Relaxed structures: Fm-3m MgSe(100) on R-3m NaRhO2(10-14)

5 cells of MgSe(100) on 4 of NaRhO2(10-14), with [031] along [4-40-1]; the film is strained by +2.1% and +1.7% in the plane and −0.9% along its normal. The learned potential PET-MAD placed the film on the substrate, for up to three pairs of terminations. DFT then relaxed up to 6 Å on each side of the interface, with the rest of the substrate held and the rest of the film rigid, and the same atoms of each slab alone.

The strained slab of Fm-3m MgSe(100) alone (35 Mg and 35 Se atoms), relaxed in r2SCAN+rVV10:
70
Lattice="6.2216 6.1989 0 -6.2216 6.1989 0 0 0 30.24" pbc="T T F"
Se -0.12 2.821 6.928
Se -3.853 4.061 6.928
Se 4.857 5.3 6.928
Se 1.124 6.54 6.928
Se -2.609 7.78 6.928
Mg 2.368 4.062 7.151
Mg -1.365 5.302 7.151
Mg -5.098 6.542 7.151
Mg 3.612 7.782 7.151
Mg -0.121 9.021 7.151
Mg -0.119 2.822 9.657
Mg -3.852 4.061 9.657
Se 2.369 4.061 9.746
Se -1.363 5.3 9.746
Mg 4.859 5.301 9.657
Se -5.096 6.54 9.746
Mg 1.126 6.541 9.657
Mg -2.607 7.781 9.657
Se 3.614 7.78 9.746
Se -0.119 9.02 9.746
Se -0.118 2.822 12.418
Se -3.85 4.061 12.418
Mg 2.371 4.061 12.418
Mg -1.362 5.301 12.418
Se 4.86 5.301 12.418
Mg -5.095 6.541 12.418
Se 1.127 6.541 12.418
Se -2.606 7.781 12.418
Mg 3.615 7.781 12.418
Mg -0.117 9.021 12.418
Mg -0.118 2.822 15.12
Mg -3.85 4.061 15.12
Se 2.371 4.061 15.12
Se -1.362 5.301 15.12
Mg 4.86 5.301 15.12
Se -5.095 6.541 15.12
Mg 1.127 6.541 15.12
Mg -2.606 7.781 15.12
Se 3.615 7.781 15.12
Se -0.117 9.021 15.12
Se -0.118 2.822 17.822
Se -3.85 4.061 17.822
Mg 2.371 4.061 17.822
Mg -1.362 5.301 17.822
Se 4.86 5.301 17.822
Mg -5.095 6.541 17.822
Se 1.127 6.541 17.822
Se -2.606 7.781 17.822
Mg 3.615 7.781 17.822
Mg -0.117 9.021 17.822
Se 2.37 4.06 20.486
Se -1.363 5.3 20.486
Se -5.096 6.539 20.486
Se 3.614 7.779 20.486
Se -0.119 9.019 20.486
Mg -0.113 2.826 20.582
Mg -3.846 4.066 20.582
Mg 4.864 5.306 20.582
Mg 1.131 6.546 20.582
Mg -2.602 7.785 20.582
Mg 2.372 4.065 23.093
Mg -1.361 5.305 23.093
Mg -5.094 6.544 23.093
Mg 3.616 7.784 23.093
Mg -0.117 9.024 23.093
Se -0.116 2.818 23.296
Se -3.849 4.058 23.296
Se 4.861 5.298 23.296
Se 1.128 6.537 23.296
Se -2.605 7.777 23.296
